Relaxed structures from a DFT study of Sn on Ge's site at the 90° Shockley partial in Ge (Fd-3m)

They can include metastable forms and reference structures, such as a clean host or a free molecule. Learned potentials proposed many of the starting structures, and made any amorphous part.

The defect in the dipole's cell (Ge575Sn), relaxed in r2SCAN:
576
Lattice="19.6782 -19.7375 0.0104 21.9969 19.7375 -0.0297 0 0 16.0607" pbc="T T T"
Ge 20.504 -16.854 0.015
Ge 22.785 -16.017 0.013
Ge 15.737 -13.563 0.012
Ge 22.695 -13.56 0.009
Ge 18.055 -12.736 0.013
Ge 24.973 -12.694 0.007
Ge 11.018 -10.296 0.02
Ge 18.024 -10.269 0.009
Ge 24.945 -10.252 0.002
Ge 20.345 -9.45 0.007
Ge 20.376 -6.988 0.008
Ge 27.268 -6.996 -0.006
Ge 15.735 -6.159 0.002
Ge 22.7 -6.166 0.004
Ge 29.574 -6.192 0.016
Ge 8.614 -6.143 0.009
Ge 15.836 -3.689 0.003
Ge 22.806 -3.705 0.005
Ge 29.609 -3.747 0.025
Ge 3.828 -2.877 0.021
Ge 18.208 -2.879 0.002
Ge 25.139 -2.885 -0.003
Ge 18.523 -0.427 0.009
Ge 1.127 0.417 0.031
Ge 20.857 0.416 -0.011
Ge 35.525 2.823 0.003
Ge 7.672 2.917 -0.005
Ge 21.153 2.868 0.001
Ge 14.357 3.02 0.016
Ge 30.623 3.584 0.039
Ge 23.501 3.698 -0.001
Ge 37.828 3.709 -0.005
Ge 16.66 3.765 0.003
Ge 30.653 6.087 0.014
Ge 16.719 6.202 0.006
Ge 23.61 6.161 -0.003
Ge 33.001 6.936 -0.011
Ge 19.025 7.007 -0.001
Ge 25.952 6.974 0
Ge 25.984 9.444 -0.004
Ge 12.148 9.458 -0.011
Ge 19.042 9.456 0.002
Ge 14.444 10.257 0.028
Ge 21.347 10.284 0.009
Ge 28.319 10.26 0.009
Ge 21.312 12.743 -0.008
Ge 28.292 12.739 -0.004
Ge 16.715 13.511 -0.014
Ge 23.618 13.566 -0.01
Ge 23.521 16.027 -0.013
Ge 18.888 16.847 -0.01
Ge 3.493 -0.413 0.082
Ge 7.95 0.45 0.072
Ge 14.428 12.69 0.058
Ge 31.919 -2.984 0.152
Ge 13.925 0.642 0.274
Ge 32.481 -0.642 0.68
Ge 11.605 0.649 1.304
Ge 34.791 -0.628 1.723
Ge 11.042 3.001 1.841
Ge 12.201 -6.082 1.943
Ge 12.235 -3.576 1.875
Ge 24.342 0.402 1.936
Ge 8.714 7.066 1.937
Ge 17.047 -16.848 2.022
Ge 19.341 -16.012 2.024
Ge 19.236 -13.555 2.018
Ge 26.123 -13.528 1.999
Ge 14.507 -12.794 2.018
Ge 21.538 -12.731 2.015
Ge 14.509 -10.297 2.01
Ge 21.504 -10.274 2.011
Ge 28.369 -10.25 1.982
Ge 16.846 -9.463 2.019
Ge 30.679 -9.494 2.001
Ge 9.843 -9.437 2.025
Ge 23.806 -9.44 2.012
Ge 30.679 -7.076 2.008
Ge 16.878 -6.983 2.022
Ge 23.834 -6.99 2.011
Ge 9.847 -6.926 2.012
Ge 19.223 -6.17 2.017
Ge 26.145 -6.175 2.003
Ge 5.033 -3.688 2.034
Ge 19.329 -3.703 2.021
Ge 26.238 -3.723 2.005
Ge 35.217 -3.017 2.009
Ge 21.678 -2.877 2.009
Ge 28.549 -2.914 2.042
Ge 7.355 -2.826 2.043
Ge 14.68 -2.816 1.987
Ge 28.808 -0.451 1.96
Ge 21.969 -0.422 1.99
Ge 17.493 0.424 2.038
Ge 39.367 0.427 1.987
Ge 4.263 2.886 2.014
Ge 17.719 2.881 2.015
Ge 24.659 2.857 1.994
Ge 34.173 3.533 2
Ge 27.054 3.644 1.989
Ge 20.041 3.705 2.01
Ge 6.508 3.768 1.98
Ge 13.271 3.898 1.997
Ge 27.13 6.126 1.996
Ge 34.162 6.054 1.992
Ge 20.145 6.162 2.006
Ge 13.296 6.304 2.01
Ge 29.492 6.92 2.037
Ge 15.606 7.036 2.014
Ge 22.466 6.993 2.004
Ge 29.51 9.426 2.014
Ge 15.605 9.463 2.025
Ge 22.499 9.456 2.003
Ge 17.897 10.282 2.008
Ge 24.822 10.28 2.002
Ge 17.862 12.726 2.006
Ge 24.795 12.747 2
Ge 20.149 13.56 2
Ge 27.116 13.58 2.002
Ge 20.048 16.011 1.991
Ge 22.328 16.85 1.992
Ge 22.015 19.312 2.002
Ge 32.965 -6.279 2.102
Ge 15.179 -0.384 2.085
Ge 4.668 0.435 2.088
Ge 31.714 2.761 2.113
Ge 32.952 -3.856 2.161
Ge 7.083 -0.355 2.196
Ge 31.102 0.353 2.416
Ge 11.742 -0.356 3.607
Ge 35.756 0.356 3.826
Ge 11.132 -2.764 3.909
Ge 38.17 -0.429 3.932
Ge 27.665 0.379 3.938
Ge 9.886 3.854 3.861
Ge 9.871 6.277 3.921
Ge 20.513 -16.849 4.031
Ge 22.791 -16.009 4.032
Ge 15.729 -13.582 4.021
Ge 22.69 -13.559 4.023
Ge 18.049 -12.75 4.023
Ge 24.977 -12.728 4.017
Ge 11.016 -10.303 4.024
Ge 18.024 -10.283 4.022
Ge 24.937 -10.285 4.016
Ge 20.345 -9.461 4.02
Ge 27.228 -9.468 3.999
Ge 13.342 -9.428 4.007
Ge 20.378 -7 4.018
Ge 27.233 -7.041 4.01
Ge 13.355 -6.923 3.985
Ge 29.542 -6.308 4.013
Ge 22.697 -6.169 4.016
Ge 8.685 -6.055 4.03
Ge 15.716 -6.13 4.026
Ge 29.57 -3.903 4.026
Ge 36.331 -3.769 4.042
Ge 22.802 -3.713 4.012
Ge 15.791 -3.648 4.034
Ge 8.671 -3.533 4.023
Ge 3.799 -2.887 4.031
Ge 18.185 -2.864 4.029
Ge 25.125 -2.893 4.006
Ge 3.475 -0.423 4.037
Ge 25.353 -0.438 3.98
Ge 1.148 0.426 4.01
Ge 20.875 0.414 4.033
Ge 28.166 2.811 4.035
Ge 35.487 2.827 3.98
Ge 14.293 2.909 3.981
Ge 21.166 2.869 4.013
Ge 7.62 3.016 4.014
Ge 16.606 3.712 4.018
Ge 23.516 3.695 4.002
Ge 37.81 3.687 3.99
Ge 16.696 6.166 4.019
Ge 23.622 6.164 4.007
Ge 33.001 6.924 4.01
Ge 19.006 6.984 4.011
Ge 25.968 6.979 4.001
Ge 12.157 7.072 4.014
Ge 19.031 9.436 4.009
Ge 12.142 9.491 4.018
Ge 26.004 9.46 4.004
Ge 14.451 10.247 4.035
Ge 21.336 10.272 3.994
Ge 28.344 10.295 4.012
Ge 21.303 12.731 4.006
Ge 28.34 12.792 4.004
Ge 16.714 13.526 4.023
Ge 23.606 13.555 4.004
Ge 23.501 16.013 3.999
Ge 18.894 16.86 3.992
Ge 18.502 -0.411 4.086
Ge 14.036 0.446 4.063
Ge 30.611 3.573 4.147
Ge 30.647 6.079 4.079
Ge 14.444 12.668 4.074
Ge 31.798 -3.004 4.183
Ge 8.049 0.628 4.3
Ge 31.237 -0.652 4.719
Ge 10.359 0.64 5.341
Ge 28.917 -0.647 5.749
Ge 39.348 0.412 5.941
Ge 10.92 2.982 5.869
Ge 17.017 -16.862 6.033
Ge 19.32 -16.027 6.036
Ge 19.224 -13.568 6.035
Ge 26.122 -13.51 6.039
Ge 14.554 -12.741 6.028
Ge 21.528 -12.743 6.033
Ge 14.53 -10.262 6.014
Ge 21.492 -10.286 6.031
Ge 28.382 -10.26 6.001
Ge 23.795 -9.459 6.023
Ge 30.681 -9.461 6.037
Ge 9.852 -9.443 6.031
Ge 16.863 -9.447 6.026
Ge 16.892 -6.978 6.022
Ge 23.816 -7.012 6.025
Ge 30.677 -7.041 6.045
Ge 9.848 -6.936 6.033
Ge 19.234 -6.168 6.024
Ge 26.121 -6.208 6.018
Ge 12.196 -6.09 6.009
Ge 26.182 -3.772 6.02
Ge 5.017 -3.709 6.027
Ge 19.343 -3.708 6.023
Ge 12.224 -3.587 5.984
Ge 28.484 -3.024 6.007
Ge 21.691 -2.878 6.021
Ge 35.168 -2.919 6.028
Ge 7.319 -2.822 6.02
Ge 34.892 -0.451 5.951
Ge 21.986 -0.427 6.032
Ge 24.324 0.408 6.008
Ge 4.27 2.9 6.028
Ge 17.705 2.873 6.028
Ge 24.643 2.856 6.011
Ge 13.23 3.742 5.997
Ge 20.037 3.695 6.018
Ge 27.01 3.683 6.019
Ge 34.315 3.666 6.025
Ge 6.52 3.793 6.042
Ge 34.232 6.142 6.014
Ge 13.264 6.188 6.005
Ge 20.141 6.157 6.017
Ge 27.112 6.155 6.021
Ge 8.731 7.046 5.956
Ge 15.571 6.989 6.027
Ge 22.465 6.982 6.016
Ge 15.573 9.43 6.036
Ge 22.496 9.448 5.984
Ge 29.517 9.451 6.019
Ge 17.868 10.248 6.006
Ge 24.822 10.268 6.014
Ge 17.864 12.693 6.013
Ge 24.791 12.735 6.007
Ge 20.137 13.581 5.999
Ge 27.11 13.562 6.011
Ge 20.051 16.033 6.001
Ge 22.338 16.855 6.007
Ge 22.037 19.321 5.981
Ge 32.975 -6.266 6.088
Ge 32.952 -3.844 6.142
Ge 14.635 -2.814 6.067
Ge 6.803 -0.384 6.129
Ge 4.5 0.433 6.067
Ge 17.322 0.428 6.095
Ge 31.992 2.8 6.137
Ge 29.468 6.962 6.051
Ge 14.895 -0.346 6.202
Ge 32.613 0.387 6.433
Ge 10.23 -0.388 7.619
Ge 10.854 -2.801 7.915
Ge 27.948 0.341 7.85
Ge 36.038 0.383 7.925
Ge 9.89 3.843 7.911
Ge 21.288 10.329 7.917
Ge 20.504 -16.854 8.046
Ge 22.786 -16.017 8.044
Ge 15.736 -13.563 8.042
Ge 22.695 -13.56 8.04
Ge 18.054 -12.736 8.044
Ge 24.974 -12.694 8.037
Ge 11.013 -10.296 8.046
Ge 18.023 -10.269 8.04
Ge 24.947 -10.252 8.034
Ge 13.349 -9.454 8.024
Ge 20.344 -9.45 8.038
Ge 27.248 -9.434 8.009
Ge 13.38 -6.965 8.001
Ge 20.375 -6.988 8.038
Ge 27.268 -6.995 8.025
Ge 15.734 -6.16 8.032
Ge 22.7 -6.165 8.034
Ge 29.575 -6.192 8.047
Ge 8.617 -6.142 8.038
Ge 36.321 -3.794 8.01
Ge 8.532 -3.665 8.028
Ge 15.835 -3.69 8.032
Ge 22.805 -3.704 8.034
Ge 18.208 -2.882 8.031
Ge 25.138 -2.881 8.025
Ge 18.522 -0.43 8.039
Ge 25.522 -0.438 7.957
Ge 38.341 -0.432 7.986
Ge 20.857 0.412 8.018
Ge 28.21 2.809 7.985
Ge 35.526 2.821 8.034
Ge 7.673 2.92 8.024
Ge 21.152 2.863 8.029
Ge 14.357 3.02 8.046
Ge 23.509 3.675 8.015
Ge 37.828 3.708 8.026
Ge 16.66 3.764 8.033
Ge 23.619 6.128 8.012
Ge 30.653 6.088 8.043
Ge 16.72 6.202 8.036
Ge 9.865 6.264 7.965
Ge 33.001 6.936 8.019
Ge 12.163 7.037 8.008
Ge 19.027 7.006 8.026
Ge 25.954 6.972 8.033
Ge 26.019 9.445 8.011
Ge 12.156 9.458 8.017
Ge 19.015 9.457 8.01
Ge 28.344 10.261 8.025
Ge 28.296 12.741 8.024
Ge 21.302 12.772 7.999
Ge 16.717 13.509 8.013
Ge 23.622 13.565 8.017
Ge 23.523 16.026 8.017
Ge 18.893 16.839 8.014
Ge 29.61 -3.747 8.056
Ge 3.83 -2.874 8.051
Ge 3.494 -0.411 8.112
Ge 1.127 0.417 8.062
Ge 7.952 0.453 8.1
Ge 30.622 3.584 8.068
Ge 14.454 10.256 8.053
Ge 14.43 12.688 8.086
Ge 31.92 -2.985 8.183
Ge 13.925 0.641 8.305
Ge 32.482 -0.643 8.711
Ge 11.605 0.65 9.334
Ge 34.792 -0.63 9.753
Ge 12.234 -3.578 9.905
Ge 11.042 3.002 9.871
Ge 19.235 -13.556 10.048
Ge 26.124 -13.527 10.029
Ge 14.506 -12.794 10.049
Ge 21.538 -12.731 10.045
Ge 14.505 -10.297 10.041
Ge 21.503 -10.274 10.042
Ge 28.375 -10.249 10.012
Ge 16.843 -9.463 10.05
Ge 30.687 -9.494 10.032
Ge 23.806 -9.44 10.043
Ge 30.682 -7.076 10.039
Ge 23.834 -6.989 10.041
Ge 9.847 -6.926 10.043
Ge 19.221 -6.171 10.048
Ge 26.144 -6.171 10.033
Ge 12.2 -6.083 9.973
Ge 26.237 -3.718 10.035
Ge 35.221 -3.018 10.039
Ge 21.677 -2.877 10.039
Ge 14.678 -2.82 10.018
Ge 28.807 -0.451 9.99
Ge 21.968 -0.423 10.02
Ge 24.342 0.4 9.967
Ge 39.367 0.422 10.017
Ge 4.264 2.887 10.045
Ge 17.707 2.865 10.045
Ge 24.66 2.853 10.024
Ge 34.173 3.532 10.03
Ge 27.054 3.642 10.019
Ge 20.025 3.679 10.041
Ge 6.509 3.769 10.01
Ge 13.272 3.898 10.027
Ge 20.124 6.128 10.037
Ge 27.133 6.124 10.026
Ge 34.161 6.054 10.023
Ge 13.298 6.304 10.041
Ge 22.462 6.859 10.035
Ge 15.608 7.035 10.044
Ge 8.715 7.067 9.967
Ge 29.515 9.426 10.045
Sn 22.502 9.456 10.034
Ge 17.902 10.284 10.038
Ge 24.95 10.324 10.032
Ge 17.861 12.727 10.036
Ge 24.821 12.775 10.031
Ge 20.148 13.557 10.03
Ge 27.134 13.604 10.033
Ge 20.05 16.009 10.022
Ge 22.33 16.848 10.022
Ge 22.016 19.31 10.032
Ge 17.047 -16.852 10.052
Ge 19.341 -16.013 10.054
Ge 9.845 -9.437 10.056
Ge 16.877 -6.983 10.052
Ge 32.969 -6.28 10.132
Ge 5.046 -3.671 10.064
Ge 19.328 -3.704 10.051
Ge 28.548 -2.913 10.072
Ge 7.366 -2.815 10.073
Ge 15.174 -0.39 10.115
Ge 4.671 0.436 10.118
Ge 17.486 0.413 10.069
Ge 31.712 2.762 10.144
Ge 29.495 6.921 10.068
Ge 15.61 9.463 10.056
Ge 32.955 -3.857 10.192
Ge 7.089 -0.348 10.227
Ge 31.101 0.354 10.445
Ge 11.741 -0.356 11.638
Ge 11.133 -2.764 11.941
Ge 35.758 0.354 11.857
Ge 9.887 3.855 11.892
Ge 24.978 -12.728 12.047
Ge 24.938 -10.285 12.045
Ge 20.344 -9.461 12.049
Ge 27.23 -9.467 12.028
Ge 13.339 -9.428 12.039
Ge 20.377 -6.999 12.049
Ge 27.233 -7.04 12.039
Ge 13.353 -6.923 12.016
Ge 29.543 -6.307 12.043
Ge 22.697 -6.168 12.047
Ge 22.802 -3.712 12.043
Ge 25.124 -2.889 12.038
Ge 25.351 -0.433 12.015
Ge 38.172 -0.435 11.965
Ge 1.149 0.426 12.04
Ge 27.664 0.379 11.969
Ge 35.487 2.825 12.01
Ge 14.292 2.908 12.012
Ge 21.165 2.864 12.046
Ge 7.621 3.019 12.045
Ge 16.605 3.71 12.048
Ge 23.523 3.672 12.047
Ge 37.809 3.686 12.019
Ge 9.872 6.278 11.951
Ge 33 6.924 12.042
Ge 19.009 6.983 12.045
Ge 25.97 6.978 12.03
Ge 12.159 7.072 12.045
Ge 28.344 12.795 12.037
Ge 23.609 13.553 12.037
Ge 23.504 16.011 12.029
Ge 18.899 16.852 12.029
Ge 20.513 -16.849 12.061
Ge 22.792 -16.009 12.062
Ge 15.728 -13.583 12.051
Ge 22.691 -13.559 12.053
Ge 18.049 -12.75 12.053
Ge 11.012 -10.303 12.058
Ge 18.023 -10.283 12.051
Ge 8.688 -6.053 12.062
Ge 15.715 -6.131 12.057
Ge 29.57 -3.902 12.056
Ge 36.333 -3.77 12.074
Ge 15.79 -3.649 12.065
Ge 8.674 -3.531 12.055
Ge 3.801 -2.885 12.061
Ge 18.185 -2.866 12.06
Ge 3.476 -0.421 12.067
Ge 18.501 -0.413 12.117
Ge 14.035 0.446 12.094
Ge 20.874 0.41 12.065
Ge 28.165 2.811 12.067
Ge 23.632 6.131 12.052
Ge 30.647 6.079 12.111
Ge 16.697 6.165 12.051
Ge 19.004 9.438 12.061
Ge 12.149 9.491 12.051
Ge 26.039 9.462 12.051
Ge 14.462 10.246 12.071
Ge 21.276 10.317 12.147
Ge 28.368 10.296 12.057
Ge 14.447 12.667 12.106
Ge 21.292 12.759 12.059
Ge 16.716 13.525 12.056
Ge 31.799 -3.005 12.212
Ge 30.609 3.574 12.179
Ge 8.051 0.631 12.332
Ge 31.237 -0.652 12.749
Ge 10.36 0.641 13.373
Ge 28.917 -0.647 13.779
Ge 10.921 2.982 13.901
Ge 14.53 -10.262 14.045
Ge 28.382 -10.26 14.03
Ge 26.121 -6.208 14.047
Ge 12.196 -6.09 14.041
Ge 12.223 -3.587 14.016
Ge 28.484 -3.025 14.037
Ge 34.892 -0.45 13.982
Ge 24.323 0.408 14.05
Ge 39.348 0.412 13.972
Ge 13.231 3.743 14.029
Ge 20.037 3.695 14.049
Ge 34.232 6.142 14.044
Ge 13.265 6.188 14.037
Ge 8.731 7.046 13.986
Ge 22.465 6.982 14.044
Ge 24.821 10.268 14.043
Ge 17.864 12.693 14.049
Ge 24.791 12.736 14.042
Ge 27.11 13.562 14.042
Ge 20.051 16.032 14.048
Ge 22.338 16.854 14.038
Ge 22.037 19.321 14.012
Ge 17.018 -16.862 14.062
Ge 19.32 -16.027 14.066
Ge 19.224 -13.567 14.065
Ge 26.122 -13.51 14.069
Ge 14.554 -12.741 14.058
Ge 21.528 -12.743 14.063
Ge 21.492 -10.286 14.06
Ge 23.795 -9.459 14.052
Ge 30.681 -9.461 14.067
Ge 9.851 -9.443 14.072
Ge 16.863 -9.447 14.056
Ge 16.892 -6.978 14.053
Ge 23.816 -7.012 14.055
Ge 30.677 -7.041 14.075
Ge 9.848 -6.937 14.066
Ge 32.975 -6.266 14.118
Ge 19.234 -6.168 14.055
Ge 26.182 -3.772 14.05
Ge 5.016 -3.709 14.058
Ge 19.343 -3.708 14.054
Ge 21.691 -2.878 14.053
Ge 35.168 -2.919 14.059
Ge 7.318 -2.822 14.05
Ge 14.635 -2.815 14.098
Ge 21.986 -0.427 14.066
Ge 4.5 0.433 14.099
Ge 17.321 0.428 14.126
Ge 4.27 2.9 14.059
Ge 17.704 2.872 14.059
Ge 24.642 2.856 14.062
Ge 27.01 3.683 14.052
Ge 34.315 3.666 14.055
Ge 6.519 3.793 14.074
Ge 20.141 6.157 14.052
Ge 27.112 6.154 14.051
Ge 15.571 6.99 14.06
Ge 29.468 6.962 14.084
Ge 15.573 9.43 14.084
Ge 22.495 9.448 14.077
Ge 29.517 9.451 14.069
Ge 17.868 10.249 14.064
Ge 20.137 13.581 14.058
Ge 32.952 -3.844 14.172
Ge 6.803 -0.383 14.159
Ge 14.895 -0.347 14.233
Ge 31.992 2.8 14.167
Ge 32.613 0.387 14.463
Ge 10.229 -0.389 15.651
Ge 10.852 -2.802 15.947
Ge 27.949 0.34 15.881
Ge 9.888 3.841 15.942
Ge 27.246 -9.435 16.037
Ge 13.381 -6.965 16.032
Ge 36.32 -3.792 16.042
Ge 25.525 -0.443 15.992
Ge 38.339 -0.426 16.018
Ge 36.036 0.386 15.955
Ge 28.211 2.809 16.017
Ge 9.863 6.263 15.996
Ge 12.161 7.037 16.039
Ge 13.352 -9.454 16.057
Ge 8.529 -3.667 16.059
